Relaxed point defects in SiAs3HfSc3O16 (P-4m2)

Each is one defect in a periodic cell, named by the atoms that it adds and removes. Nearby atoms may have rearranged, and its site needn't be the most stable one. Unless it was free, the lattice is the bulk crystal's, which may come from another functional.

One O vacancy (As12Hf4O63Sc12Si4), relaxed in r2SCAN:
95
Lattice="6.6967 6.6967 -6.0652 13.3933 0 -12.1304 -13.3933 -13.3933 0" pbc="T T T"
Sc 16.725 3.348 -18.175
O 12.183 -0.006 -17.088
O 18.875 6.688 -17.098
O 10.039 -2.108 -16.31
O 16.674 4.601 -16.222
O 6.663 -4.585 -15.562
O 13.397 2.105 -15.57
Hf 6.701 -6.642 -15.168
As 3.287 -10.045 -15.103
O 4.599 -6.708 -14.77
O 11.302 -0.009 -14.769
O 8.801 -3.348 -14.061
O 2.069 -10.045 -13.914
Sc 6.682 -3.348 -13.687
Sc 13.305 3.348 -13.672
As 3.353 -6.7 -13.641
As 10.054 -0.008 -13.635
O 6.695 -5.481 -13.231
O 13.425 1.236 -13.233
O 13.425 5.461 -13.233
O 3.347 -7.967 -12.545
O 3.347 -5.445 -12.539
O 10.05 -1.266 -12.531
O 10.067 1.259 -12.548
Si 0.003 -13.381 -12.132
Si 0.003 -6.709 -12.132
Sc 10.17 3.348 -12.107
O 5.416 -3.348 -11.717
O 7.951 -3.348 -11.74
O 12.275 3.348 -11.745
O 1.221 -6.727 -11.029
O 5.486 0.006 -11.023
O 7.915 0.003 -11.022
As 0.291 -10.045 -10.708
As 6.691 -3.348 -10.65
Sc 3.351 -6.692 -10.65
Sc 10.056 0 -10.645
O 3.33 -4.607 -10.218
O 3.33 -2.089 -10.218
O 10.091 2.092 -10.216
O 10.091 4.604 -10.216
O -0.033 -8.808 -9.497
O 0.009 -4.604 -9.494
O 6.7 -2.105 -9.505
O 6.714 2.1 -9.49
As -3.322 -10.045 -9.103
Hf 0.004 -6.751 -9.103
As 3.315 -3.348 -9.113
Hf 6.708 0.001 -9.106
O -2.098 -6.685 -8.705
O 2.113 -6.715 -8.704
O 4.606 0.009 -8.704
O 8.801 0.015 -8.703
O -2.107 -10.045 -7.951
O 2.094 -3.348 -7.977
O 4.589 -3.348 -8.016
O 8.792 3.348 -8.009
As -3.344 -6.694 -7.575
Sc 0.032 -3.348 -7.56
As 3.358 0.008 -7.57
Sc 6.704 3.348 -7.54
O -0.002 -7.912 -7.166
O 0.01 -5.478 -7.168
O 0.01 -1.218 -7.168
O 6.699 1.201 -7.175
O -3.35 -7.948 -6.474
O -3.349 -5.427 -6.48
O 3.37 -1.259 -6.482
O 3.353 1.266 -6.466
Sc -3.359 -10.045 -6.078
Si 0.005 -6.693 -6.068
Sc -3.201 -3.348 -6.058
Si 0.005 -0.004 -6.068
O -5.454 -10.045 -5.664
O -1.195 -3.348 -5.651
O 1.328 -3.348 -5.643
O 5.415 3.348 -5.638
O -5.475 -6.667 -4.964
O 1.219 -0.003 -4.957
O 5.482 0.009 -4.968
Sc -3.345 -6.701 -4.585
As 0.074 -3.348 -4.551
Sc 3.359 0 -4.58
As -6.708 -10.045 -4.548
O -3.354 -4.588 -4.18
O 3.281 2.096 -4.092
O -6.688 -8.789 -3.428
O 0.017 -2.1 -3.425
As -3.338 -3.348 -3.037
Hf 0.011 -0.001 -3.041
O -4.583 -6.679 -2.639
O 2.104 -0.015 -2.638
O -8.801 -10.045 -1.907
O -2.08 -3.348 -1.934
O 0.002 -1.201 -1.11
